Relaxed structures from a DFT study of an N vacancy near the interface of Si3N4 on the polar faces of Al0.25Ga0.75N

They can include metastable forms and reference structures, such as a clean host or a free molecule. Learned potentials proposed many of the starting structures, and made any amorphous part.

A periodic cell (Al20Ga55H21N145Si50, charge +3), relaxed in HSE06:
291
Lattice="11.4786 0 0 -0.4415 11.4701 0 -0.3003 -0.2072 23.7841" pbc="T T T"
H 7.409 10.191 0.017
N 10.233 1.174 0.434
N 9.18 4.282 0.632
N 6.118 4.961 0.735
N 4.313 10.991 0.72
N 6.99 1.903 0.76
N 3.861 2.648 0.836
N -0.008 6.481 0.835
N 1.653 0.345 0.936
N 0.782 3.466 0.939
N 3.096 5.742 0.924
N 5.246 7.982 0.91
N 2.106 8.812 0.878
N 10.555 9.621 0.915
N 8.303 7.299 0.973
N 7.492 10.353 1.008
Ga 8.721 2.409 1.261
Ga 6.544 0.198 1.407
Ga 3.381 0.822 1.437
Al 0.436 1.597 1.394
Ga 5.712 3.123 1.407
Al 4.768 6.207 1.45
Al 9.251 10.928 1.381
Ga 2.653 4.038 1.534
Ga 10.911 4.731 1.538
Ga 7.839 5.485 1.47
Ga 1.82 6.97 1.5
Ga 10.101 7.816 1.506
Ga 3.907 9.27 1.511
Al 0.85 10.14 1.476
Ga 6.976 8.575 1.58
N 8.797 2.463 3.249
N 0.372 1.698 3.289
N 9.231 10.905 3.27
N 6.531 0.153 3.352
N 3.504 0.904 3.375
N 5.677 3.272 3.351
N 2.595 4.009 3.446
N 10.954 4.765 3.406
N 7.838 5.487 3.378
N 4.828 6.275 3.367
N 1.75 7.054 3.438
N 10.097 7.8 3.4
N 3.903 9.274 3.424
N 0.87 10.027 3.359
N 6.95 8.565 3.472
Ga 7.002 1.956 3.942
Ga 1.707 0.399 3.955
Ga 10.107 1.205 3.975
Ga 3.927 2.697 4.012
Ga 0.824 3.454 4.019
Ga 9.187 4.221 4.015
Al 6.092 5.005 3.99
Al 3.064 5.778 3.991
Ga 8.314 7.288 4.032
Al 5.216 8.029 4.031
Al 2.152 8.813 4.038
Ga 10.554 9.623 3.989
Ga 7.451 10.393 3.994
Ga 4.356 11.097 4.046
Ga -0.028 6.548 4.055
N 1.708 0.433 5.907
N 10.107 1.205 5.911
N 6.996 1.927 5.902
N 3.91 2.717 5.94
N 9.251 4.266 5.939
N 6.114 5.012 5.866
N 3.015 5.808 5.885
N 8.335 7.326 5.946
N 5.197 8.095 5.901
N 2.175 8.823 5.922
N 10.546 9.629 5.917
N 7.428 10.428 5.931
N 0.792 3.509 5.951
N -0.02 6.525 5.981
N 4.378 11.1 5.987
Al 6.554 0.188 6.543
Ga 8.764 2.465 6.538
Ga 5.679 3.231 6.549
Ga 7.872 5.527 6.529
Ga 4.789 6.291 6.542
Al 1.737 7.065 6.518
Ga 6.977 8.619 6.521
Al 3.907 9.337 6.537
Ga 3.467 0.937 6.58
Ga 0.397 1.706 6.582
Ga 2.587 4.016 6.552
Al 10.993 4.767 6.551
Ga 10.119 7.846 6.553
Ga 0.846 10.122 6.574
Ga 9.215 10.895 6.559
N 6.543 0.212 8.44
N 11.005 4.774 8.437
N 1.744 7.08 8.396
N 3.939 9.317 8.419
N 3.434 0.996 8.533
N 0.429 1.688 8.54
N 8.763 2.492 8.469
N 5.639 3.278 8.501
N 2.625 3.995 8.502
N 7.833 5.544 8.455
N 4.84 6.304 8.489
N 10.118 7.899 8.484
N 6.955 8.618 8.456
N 0.863 10.184 8.535
N 9.218 10.908 8.499
Ga 9.209 4.303 9.03
Ga -0.023 6.593 9.022
Ga 8.325 7.355 9.016
Al 5.236 8.078 9.033
Ga 10.099 1.229 9.107
Ga 6.985 1.997 9.096
Al 3.91 2.752 9.118
Ga 0.858 3.503 9.139
Al 6.113 5.026 9.067
Ga 3.038 5.802 9.103
Ga 2.171 8.844 9.104
Ga 7.433 10.404 9.076
Ga 4.316 11.126 9.054
Al 1.732 0.45 9.175
Ga 10.569 9.688 9.178
N 0.005 6.649 10.943
N 8.361 7.399 10.924
N 5.229 8.085 10.918
N 10.081 1.31 11.042
N 3.911 2.777 11.023
N 9.207 4.33 10.952
N 6.134 5.015 10.96
N 2.984 5.842 11.05
N 7.433 10.429 11.036
N 4.262 11.058 10.991
N 1.705 0.471 11.103
N 7.041 2.002 11.065
N 0.833 3.502 11.134
N 2.198 8.807 11.066
N 10.568 9.768 11.19
Ga 6.463 0.189 11.546
Ga 10.986 4.874 11.496
Ga 6.997 8.615 11.539
Al 0.359 1.721 11.645
Al 8.796 2.59 11.551
Ga 5.677 3.254 11.639
Ga 7.871 5.638 11.555
Ga 4.794 6.28 11.574
Ga 10.127 7.912 11.569
Al 3.946 9.276 11.571
Ga 3.495 0.979 11.694
Al 1.691 7.078 11.656
Ga 9.14 11.043 11.71
Ga 2.607 4.068 11.791
Ga 0.954 10.125 11.807
H 0.22 1.533 13.227
H 3.812 1.207 13.312
N 6.04 0.064 13.369
N 8.96 2.977 13.352
N 10.823 5.224 13.429
N 7.009 8.314 13.436
N 8.101 5.811 13.473
N 5.01 6.132 13.493
N 1.429 7.181 13.542
N 10.042 7.837 13.471
N 4.098 8.73 13.524
N 2.912 4.333 13.686
N 1.587 9.873 13.742
N 8.998 0.068 13.751
N 5.523 3.201 13.752
H -0.004 4.547 13.843
Si 9.171 4.595 13.863
Si 8.437 7.449 13.94
H 4.31 9.673 13.889
H 6.488 3.441 13.997
Si 5.526 7.644 14.024
Si -0.175 6.85 14.073
Si 2.426 8.396 14.241
H 0.458 2.678 14.282
Si 4.507 4.696 14.25
H 9.256 11.018 14.313
Si 5.513 1.4 14.374
Si 6.925 11.29 14.381
Si 8.798 1.769 14.524
N 0.532 3.411 15.004
Si 0.869 10.668 14.989
N 7.205 1.456 15.075
Si 2.135 3.963 15.139
N 1.468 0.865 15.324
N 9.207 4.344 15.534
N 10.65 10.652 15.533
N 8.534 7.969 15.645
N 5.787 7.699 15.745
N 6.608 10.287 15.679
N 4.616 0.535 15.752
N 10.043 1.843 15.76
N 3.267 2.789 15.757
N -0.374 6.773 15.861
N 2.887 8.118 15.94
Si 10.584 3.451 15.956
N 4.584 4.865 16.012
Si -0.133 0.838 16.089
H 9.137 5.19 16.072
Si 2.947 1.22 16.155
Si 7.106 8.736 16.164
N 1.865 5.291 16.315
H 7.079 5.531 16.628
N 1.353 10.122 16.586
Si 9.813 7.558 16.662
Si 4.443 7.938 16.7
Si 5.338 10.978 16.67
H 6.28 2.173 16.894
Si 4.376 3.381 16.91
Si 0.381 5.681 17.031
Si 3.35 5.448 17.136
Si -0.267 10.265 17.11
Si 2.698 9.376 17.179
N 4.398 9.644 17.263
N 10.947 4.165 17.462
N 5.559 2.397 17.586
N -0.11 0.332 17.843
N 2.483 1.422 17.816
N 9.262 6.436 17.826
Si 7.695 5.73 17.935
N 10.652 8.817 17.865
N 7.32 9.04 17.851
N 6.914 0.258 17.98
N 4.083 6.743 17.953
H 2.005 0.641 18.239
N 3.318 4.059 18.162
H 8.614 1.84 18.617
N 0.41 6.573 18.597
Si 9.706 3.761 18.665
Si 7.483 10.545 18.662
N 8.025 4.267 18.787
Si 0.713 8.228 18.797
N 2.191 9.037 18.801
Si 5.882 1.299 18.943
Si 2.428 2.79 18.866
N 9.528 2.091 18.988
N 6.781 6.688 18.975
Si 10.236 6.363 19.225
Si 10.465 0.686 19.305
Si 6.638 8.328 19.26
N 9.108 10.674 19.323
Si 5.104 6.471 19.355
Si 10.051 9.26 19.555
N 4.948 -0.024 19.722
N 0.905 2.85 19.892
N 10.283 4.815 19.929
N 5.37 4.862 20.003
N 5.089 8.119 19.998
N 3.513 2.354 20.117
Si 6.981 4.013 20.139
N 9.58 7.689 20.13
N 6.807 9.866 20.093
N 6.228 2.462 20.193
N 0.216 9.217 20.195
Si 1.853 9.965 20.313
N 2.094 0.192 20.38
Si 3.728 0.729 20.615
Si 4.746 3.367 20.595
Si 4.875 9.784 20.572
Si -0.074 3.967 20.804
Si 1.113 1.439 21.011
N 11.007 0.75 21.058
N 3.22 9.805 21.414
H 0.11 8.201 21.499
Si 7.311 10.193 21.732
Si 9.3 7.666 21.825
N 7.359 4.262 21.895
N 8.369 0.366 21.971
N 10.3 3.044 22.2
N 0.569 4.869 22.188
N 8.362 8.947 22.242
N 5.592 10.178 22.171
N 4.059 0.878 22.292
H 7.578 0.916 22.321
N 4.502 3.622 22.273
Si 9.869 1.153 22.371
N 1.698 2.279 22.433
N 9.463 5.996 22.415
H 5.523 6.085 22.359
N -0.332 7.804 22.358
Si 8.887 4.364 22.674
Si 5.782 4.689 22.768
Si 4.086 10.776 22.758
Si 3.466 2.359 22.903
Si -0.365 6.126 22.913
Si 0.509 3.341 23.055
H -0.072 8.427 23.114
H 7.931 7.182 23.749
H 4.98 7.829 23.676
H 1.94 8.597 23.652
H 10.08 9.457 23.693

A periodic cell (Al20Ga55H21N145Si50, charge +3), relaxed in HSE06:
291
Lattice="11.4786 0 0 -0.4415 11.4701 0 -0.3003 -0.2072 23.7841" pbc="T T T"
H 7.402 10.238 0.004
N 10.258 1.204 0.429
N 9.246 4.358 0.591
N 0.128 6.592 0.576
N 7.04 1.947 0.744
N 6.164 4.996 0.721
N 4.355 11.046 0.741
N 3.884 2.682 0.83
N 2.18 8.869 0.845
N 10.619 9.659 0.837
N 1.687 0.381 0.946
N 0.814 3.492 0.92
N 3.153 5.77 0.856
N 8.359 7.334 0.942
N 5.301 8.016 0.89
N 7.526 10.39 0.991
Ga 8.778 2.459 1.242
Al 9.298 10.944 1.33
Ga 6.59 0.243 1.407
Ga 3.413 0.848 1.447
Al 0.456 1.618 1.396
Ga 5.752 3.151 1.391
Ga 10.991 4.862 1.415
Ga 7.903 5.524 1.441
Ga 1.806 7.075 1.445
Ga 10.194 7.842 1.369
Al 0.895 10.164 1.448
Ga 2.649 3.999 1.528
Al 4.888 6.254 1.452
Ga 3.959 9.314 1.494
Ga 7.041 8.613 1.566
N 8.834 2.496 3.228
N 9.271 10.921 3.229
N 6.569 0.185 3.346
N 0.403 1.729 3.284
N 5.705 3.298 3.334
N 10.997 4.826 3.309
N 7.867 5.516 3.348
N 4.839 6.293 3.333
N 10.15 7.82 3.302
N 0.908 10.048 3.337
N 3.534 0.936 3.379
N 2.63 4.061 3.411
N 1.802 7.07 3.37
N 3.941 9.301 3.408
N 6.986 8.587 3.455
Ga 1.733 0.42 3.949
Ga 7.039 1.987 3.936
Ga 10.135 1.222 3.957
Ga 3.959 2.726 4.008
Ga 0.836 3.499 3.984
Ga 9.237 4.259 3.969
Al 6.128 5.026 3.975
Al 3.089 5.808 4.007
Ga 0.004 6.582 4.015
Ga 8.37 7.316 3.992
Al 5.251 8.061 4.02
Al 2.189 8.839 4.017
Ga 10.589 9.634 3.952
Ga 7.491 10.418 3.981
Ga 4.391 11.126 4.043
N 6.132 5.033 5.848
N 1.726 0.447 5.899
N 10.124 1.217 5.893
N 7.015 1.948 5.892
N 3.924 2.74 5.929
N 0.809 3.533 5.918
N 9.28 4.286 5.901
N 3.032 5.829 5.881
N 0.005 6.546 5.944
N 8.364 7.344 5.912
N 5.218 8.108 5.886
N 2.195 8.833 5.901
N 10.565 9.64 5.886
N 7.449 10.443 5.918
N 4.398 11.116 5.981
Al 6.574 0.203 6.541
Ga 8.787 2.485 6.525
Ga 5.697 3.25 6.546
Al 11.012 4.788 6.536
Ga 7.899 5.545 6.51
Ga 4.811 6.309 6.545
Al 1.751 7.085 6.522
Ga 10.14 7.863 6.545
Ga 7.002 8.632 6.513
Al 3.925 9.351 6.534
Ga 3.483 0.952 6.58
Ga 0.412 1.724 6.57
Ga 2.598 4.032 6.554
Ga 0.861 10.133 6.565
Ga 9.236 10.905 6.554
N 6.55 0.217 8.437
N 11.011 4.784 8.422
N 7.841 5.549 8.436
N 1.746 7.089 8.397
N 6.959 8.623 8.448
N 3.94 9.323 8.415
N 3.44 1.002 8.53
N 0.434 1.697 8.527
N 8.772 2.498 8.456
N 5.645 3.285 8.494
N 2.628 4.003 8.497
N 4.843 6.311 8.487
N 10.124 7.904 8.475
N 0.866 10.186 8.526
N 9.226 10.91 8.495
Ga 9.216 4.307 9.03
Ga -0.022 6.598 9.033
Ga 8.329 7.359 9.019
Al 5.237 8.086 9.041
Ga 10.104 1.232 9.11
Ga 6.993 2.002 9.097
Al 3.913 2.757 9.124
Ga 0.859 3.509 9.144
Al 6.12 5.031 9.066
Ga 3.038 5.809 9.113
Ga 2.172 8.853 9.121
Ga 7.438 10.408 9.086
Ga 4.322 11.13 9.066
Al 1.733 0.452 9.175
Ga 10.575 9.69 9.192
N 9.203 4.319 10.95
N 8.349 7.393 10.925
N 5.211 8.085 10.926
N 10.076 1.299 11.047
N 3.904 2.777 11.026
N 6.128 5.011 10.957
N -0.008 6.644 10.952
N 7.422 10.424 11.047
N 4.256 11.052 11.001
N 1.692 0.458 11.097
N 7.036 2 11.064
N 0.824 3.498 11.135
N 2.972 5.84 11.058
N 2.182 8.806 11.085
N 10.56 9.759 11.206
Ga 10.977 4.869 11.517
Ga 6.453 0.19 11.569
Al 8.791 2.581 11.564
Ga 5.669 3.249 11.648
Ga 7.866 5.627 11.562
Ga 4.786 6.273 11.582
Ga 10.111 7.904 11.594
Ga 6.981 8.607 11.554
Al 3.929 9.271 11.601
Ga 3.477 0.974 11.714
Al 0.356 1.711 11.654
Al 1.674 7.073 11.682
Ga 9.13 11.034 11.733
Ga 2.597 4.064 11.808
Ga 0.945 10.122 11.853
H 0.24 1.517 13.237
H 3.7 1.17 13.309
N 6.029 0.096 13.394
N 8.955 2.948 13.366
N 10.801 5.204 13.448
N 6.967 8.283 13.442
N 8.075 5.773 13.476
N 4.99 6.111 13.496
N 9.998 7.81 13.488
N 1.391 7.158 13.564
N 4.056 8.701 13.564
N 2.887 4.325 13.706
N 8.976 0.038 13.788
N 5.509 3.193 13.778
N 1.577 9.84 13.808
H -0.023 4.53 13.864
Si 9.154 4.568 13.883
H 4.258 9.639 13.942
H 6.473 3.452 14.012
Si 8.391 7.414 13.958
Si 5.483 7.625 14.043
Si -0.215 6.835 14.111
H 0.455 2.648 14.311
Si 4.48 4.688 14.268
Si 2.384 8.353 14.304
H 9.247 10.99 14.342
Si 5.542 1.413 14.435
Si 6.897 11.279 14.426
Si 8.806 1.747 14.553
N 0.524 3.388 15.024
N 7.214 1.449 15.122
Si 0.883 10.608 15.089
Si 2.112 3.961 15.169
N 1.488 0.806 15.4
N 10.65 10.637 15.523
N 9.197 4.319 15.554
N 8.45 7.911 15.649
N 6.504 10.255 15.694
N 4.597 0.533 15.78
N 10.056 1.823 15.782
N 3.257 2.788 15.778
N 5.715 7.688 15.764
N -0.424 6.779 15.889
Si 10.585 3.439 15.987
N 4.552 4.877 16.027
N 2.812 8.023 16.011
Si -0.133 0.793 16.126
H 9.136 5.168 16.091
Si 2.954 1.217 16.188
Si 7.045 8.711 16.17
N 1.823 5.283 16.354
H 7.012 5.534 16.651
Si 9.744 7.573 16.689
Si 4.38 7.937 16.726
N 1.274 10 16.718
Si 5.227 10.919 16.714
H 6.256 2.167 16.922
Si 4.359 3.395 16.929
Si 0.355 5.736 17.082
Si -0.369 10.169 17.119
Si 3.314 5.455 17.152
N 4.253 9.6 17.349
Si 2.525 9.166 17.401
N 10.932 4.172 17.489
N 5.541 2.415 17.612
N 2.484 1.405 17.847
N 9.229 6.389 17.83
N 10.289 8.861 17.75
N -0.145 0.275 17.864
Si 7.66 5.723 17.944
N 7.228 9.037 17.856
N 6.84 0.242 17.977
N 4.05 6.734 17.995
H 1.916 0.649 18.201
N 3.303 4.06 18.183
H 8.598 1.828 18.59
Si 9.678 3.752 18.667
N 0.354 6.599 18.68
Si 7.419 10.546 18.655
N 7.992 4.25 18.78
Si 2.422 2.777 18.876
Si 5.858 1.304 18.959
N 9.501 2.08 18.988
N 6.76 6.686 19.01
N 2.093 8.833 19.104
Si 10.205 6.345 19.228
Si 10.42 0.658 19.299
Si 6.575 8.33 19.264
Si 5.078 6.466 19.386
Si 9.964 9.243 19.372
N 9.015 10.688 19.351
N 4.93 -0.016 19.75
N 0.893 2.805 19.868
Si 0.94 7.725 19.87
N 10.234 4.783 19.959
N 5.367 4.865 20.034
N 5.05 8.104 20.05
N 3.504 2.377 20.147
Si 6.981 4.017 20.142
N 9.524 7.713 20.089
N 6.739 9.871 20.093
N 6.222 2.467 20.224
N 0.042 9.399 20.301
N 2.105 0.211 20.389
Si 1.842 10.006 20.39
Si 3.727 0.753 20.637
Si 4.744 3.378 20.612
Si 4.838 9.786 20.599
Si -0.06 3.933 20.762
Si 1.09 1.421 21.003
N 10.985 0.737 21.06
H -0.287 9.265 21.255
N 0.735 7.265 21.481
N 3.206 9.854 21.491
Si 8.976 7.543 21.657
Si 7.257 10.188 21.716
N 7.416 4.35 21.883
N 8.366 0.321 22.024
N 0.632 4.716 22.148
N 10.277 3.02 22.19
N 8.195 8.833 22.242
N 5.576 10.184 22.196
N 4.094 0.913 22.306
N 4.501 3.664 22.295
N 9.612 6.099 22.328
Si 9.858 1.153 22.361
N 1.693 2.209 22.443
H 5.525 6.118 22.363
H 7.594 0.848 22.45
Si -0.05 6.257 22.541
Si 8.984 4.435 22.631
Si 5.824 4.72 22.746
Si 4.09 10.81 22.779
Si 3.463 2.369 22.895
Si 0.485 3.268 23.027
H 2.828 5.529 23.62
H 1.914 8.639 23.608
H 10.322 9.461 23.602
H 7.945 7.255 23.727
H 5.045 7.882 23.657

A periodic cell (Al20Ga55H21N145Si50, charge +2, net moment 1 μB), relaxed in HSE06:
291
Lattice="11.4786 0 0 -0.4415 11.4701 0 -0.3003 -0.2072 23.7841" pbc="T T T"
N 10.241 1.233 0.425
N 0.093 6.627 0.525
N 9.23 4.377 0.591
N 6.142 5.013 0.743
N 4.333 11.067 0.748
N 7.024 1.964 0.757
N 3.877 2.705 0.827
N 2.159 8.89 0.842
N 10.598 9.684 0.81
N 1.669 0.406 0.939
N 0.801 3.518 0.913
N 3.137 5.793 0.907
N 8.35 7.362 0.903
N 5.281 8.035 0.901
N 7.507 10.407 0.982
Ga 8.76 2.487 1.239
Ga 10.177 7.866 1.339
Al 9.281 10.962 1.309
Ga 6.57 0.26 1.41
Ga 3.395 0.883 1.44
Al 0.446 1.653 1.385
Ga 5.733 3.175 1.398
Ga 10.979 4.885 1.399
Ga 7.881 5.561 1.423
Al 4.798 6.263 1.442
Ga 1.843 7.044 1.389
Al 0.876 10.182 1.426
Ga 2.668 4.098 1.505
Ga 7.023 8.618 1.545
Ga 3.937 9.323 1.494
N 8.821 2.511 3.229
N 9.256 10.937 3.217
N 0.385 1.744 3.278
N 5.694 3.312 3.344
N 10.986 4.844 3.299
N 7.861 5.535 3.338
N 10.134 7.837 3.285
N 0.891 10.07 3.325
N 6.556 0.198 3.351
N 3.521 0.949 3.378
N 2.613 4.053 3.422
N 4.851 6.318 3.358
N 1.768 7.1 3.367
N 6.979 8.604 3.443
N 3.927 9.315 3.413
Ga 1.718 0.436 3.933
Ga 10.122 1.235 3.946
Ga 7.026 2.002 3.93
Ga 10.575 9.646 3.933
Ga 3.939 2.743 4.001
Ga 0.83 3.515 3.969
Ga 9.228 4.279 3.955
Al 6.118 5.048 3.967
Al 3.074 5.827 3.95
Ga -0.004 6.605 3.997
Ga 8.361 7.333 3.975
Al 5.243 8.071 4.012
Al 2.169 8.848 4
Ga 7.479 10.428 3.966
Ga 4.374 11.136 4.035
N 6.129 5.038 5.85
N 1.715 0.456 5.895
N 10.114 1.223 5.89
N 7.008 1.952 5.893
N 3.918 2.745 5.933
N 0.794 3.541 5.916
N 9.271 4.294 5.896
N 3.021 5.84 5.859
N -0.01 6.554 5.938
N 8.356 7.352 5.905
N 5.213 8.122 5.887
N 2.184 8.846 5.897
N 10.555 9.647 5.878
N 7.442 10.449 5.913
N 4.389 11.124 5.981
Al 6.567 0.207 6.531
Ga 8.779 2.493 6.516
Ga 5.69 3.256 6.536
Ga 2.589 4.045 6.529
Al 11.001 4.797 6.525
Ga 7.892 5.553 6.501
Ga 4.798 6.316 6.521
Al 1.741 7.09 6.499
Ga 10.131 7.869 6.533
Ga 6.995 8.638 6.503
Al 3.915 9.357 6.524
Ga 9.228 10.911 6.543
Ga 3.474 0.959 6.569
Ga 0.403 1.733 6.558
Ga 0.851 10.14 6.552
N 6.547 0.213 8.434
N 11.002 4.787 8.419
N 7.837 5.552 8.435
N 1.736 7.091 8.387
N 6.956 8.621 8.446
N 3.934 9.323 8.415
N 3.435 0.999 8.527
N 0.427 1.697 8.526
N 8.765 2.498 8.455
N 5.643 3.282 8.491
N 2.621 4.004 8.486
N 4.838 6.311 8.477
N 10.116 7.906 8.472
N 0.857 10.188 8.523
N 9.22 10.909 8.492
Ga 9.208 4.308 9.026
Ga -0.03 6.6 9.026
Ga 8.325 7.359 9.017
Al 5.234 8.084 9.033
Ga 10.097 1.231 9.102
Ga 6.987 1.995 9.092
Al 3.908 2.756 9.104
Ga 0.851 3.512 9.129
Al 6.115 5.03 9.054
Ga 3.032 5.811 9.094
Ga 2.164 8.853 9.11
Ga 7.434 10.404 9.08
Ga 4.319 11.129 9.059
Al 1.728 0.452 9.166
Ga 10.568 9.688 9.186
N 8.347 7.387 10.929
N 5.214 8.078 10.926
N 10.069 1.292 11.046
N 3.905 2.766 11.01
N 9.195 4.312 10.952
N 6.126 5.002 10.951
N 2.966 5.838 11.045
N -0.018 6.641 10.952
N 7.425 10.408 11.045
N 4.26 11.044 11
N 1.696 0.455 11.098
N 7.031 1.977 11.068
N 0.817 3.494 11.129
N 2.178 8.803 11.082
N 10.558 9.752 11.21
Ga 10.968 4.865 11.517
Ga 6.459 0.163 11.585
Al 0.351 1.706 11.642
Al 8.783 2.574 11.562
Ga 5.67 3.235 11.637
Ga 7.86 5.624 11.566
Ga 4.781 6.264 11.569
Ga 10.103 7.899 11.608
Ga 6.983 8.595 11.566
Al 3.927 9.262 11.594
Ga 3.486 0.969 11.695
Al 1.668 7.068 11.674
Ga 9.127 11.024 11.733
Ga 2.598 4.055 11.776
Ga 0.94 10.119 11.85
H 0.225 1.492 13.222
H 3.783 1.159 13.305
N 6.041 -0.005 13.416
N 8.925 2.938 13.37
N 10.781 5.199 13.453
N 8.063 5.776 13.485
N 4.989 6.093 13.484
N 9.991 7.81 13.511
N 6.969 8.279 13.465
N 1.382 7.152 13.557
N 4.049 8.682 13.561
N 2.917 4.27 13.667
N 8.974 0.001 13.796
N 5.528 3.149 13.759
N 1.565 9.839 13.815
H -0.04 4.522 13.86
Si 9.127 4.561 13.895
H 4.261 9.623 13.93
H 6.495 3.39 13.997
Si 8.39 7.409 14.001
Si 5.48 7.607 14.041
Si -0.22 6.828 14.121
Si 4.507 4.648 14.242
H 0.416 2.62 14.271
Si 2.37 8.354 14.294
H 9.264 10.975 14.345
Si 5.526 1.341 14.417
Si 8.782 1.714 14.542
Si 6.908 11.199 14.467
N 0.508 3.36 14.981
N 7.198 1.39 15.121
Si 2.119 3.891 15.107
Si 0.881 10.611 15.101
N 1.48 0.813 15.383
N 10.655 10.622 15.545
N 9.156 4.304 15.564
N 8.462 7.865 15.719
N 4.599 0.48 15.786
N 10.04 1.806 15.751
N 3.285 2.755 15.755
N 5.688 7.656 15.767
N 6.554 10.195 15.78
N -0.398 6.766 15.902
Si 10.561 3.421 15.957
N 4.603 4.846 16.002
N 2.785 8.051 16.003
Si -0.145 0.794 16.119
H 9.034 5.119 16.146
Si 2.956 1.19 16.185
N 1.859 5.233 16.241
Si 7.035 8.617 16.27
Si 9.802 7.585 16.75
Si 4.354 7.963 16.708
N 1.295 10.068 16.754
Si 5.244 10.893 16.754
H 6.276 2.115 16.878
Si 4.394 3.365 16.909
Si 0.412 5.657 17.014
Si 3.328 5.415 17.063
Si -0.359 10.198 17.157
N 10.949 4.146 17.44
Si 2.506 9.18 17.417
N 4.238 9.587 17.38
N 5.575 2.376 17.58
H 6.737 6.291 17.637
N 2.488 1.41 17.834
N 10.39 8.863 17.819
N -0.171 0.316 17.855
N 9.386 6.42 17.939
N 3.981 6.734 17.942
N 6.857 0.177 18.007
N 7.141 8.835 17.985
N 3.314 4.059 18.139
H 1.953 0.649 18.225
H 8.551 1.907 18.617
Si 7.852 6.042 18.563
N 0.639 6.431 18.608
Si 9.696 3.822 18.659
Si 7.409 10.427 18.688
Si 2.421 2.785 18.857
N 8.019 4.368 18.886
Si 5.886 1.308 18.957
N 9.477 2.135 18.97
N 2.062 8.811 19.143
Si 10.361 0.674 19.273
Si 10.501 6.413 19.264
N 9.018 10.643 19.348
Si 6.608 8.227 19.545
Si 10.158 9.261 19.504
Si 4.473 6.487 19.576
N 4.94 0.027 19.76
N 0.904 2.819 19.844
Si 1.631 7.238 19.769
N 10.352 4.826 19.907
N 5.321 4.996 19.999
N 3.514 2.425 20.123
N 7.516 6.881 20.065
N 4.984 8.052 20.052
N 6.663 9.863 20.132
N 6.201 2.547 20.178
Si 6.979 4.074 20.203
N 9.949 7.729 20.189
N 2.141 0.262 20.38
Si 1.752 10.024 20.43
N 0.015 9.808 20.5
Si 3.738 0.807 20.64
Si 4.728 3.458 20.578
Si 4.821 9.845 20.609
Si -0.066 3.908 20.764
N 10.969 0.808 21.043
Si 1.103 1.458 20.983
H -0.367 10.588 21.045
Si 8.706 7.396 21.312
N 0.815 7.25 21.38
H 0.386 8.187 21.36
N 3.187 9.864 21.482
Si 7.274 10.143 21.742
N 7.372 4.334 21.928
N 8.365 0.314 22.022
N 0.635 4.749 22.108
N 8.201 8.777 22.117
N 10.273 3.05 22.179
N 9.56 6.079 22.231
N 5.556 10.194 22.213
N 4.098 0.945 22.308
N 4.5 3.694 22.265
Si 9.84 1.189 22.366
N 1.697 2.25 22.425
H 5.53 6.144 22.378
H 7.588 0.827 22.453
Si -0.139 6.228 22.515
Si 8.96 4.464 22.633
Si 5.79 4.748 22.784
Si 4.074 10.832 22.788
Si 3.469 2.411 22.895
Si 0.508 3.318 23.028
H 1.935 8.671 23.608
H 10.266 9.459 23.573
H 7.991 7.316 23.681
H 5.007 7.881 23.666
H 7.039 10.063 23.782
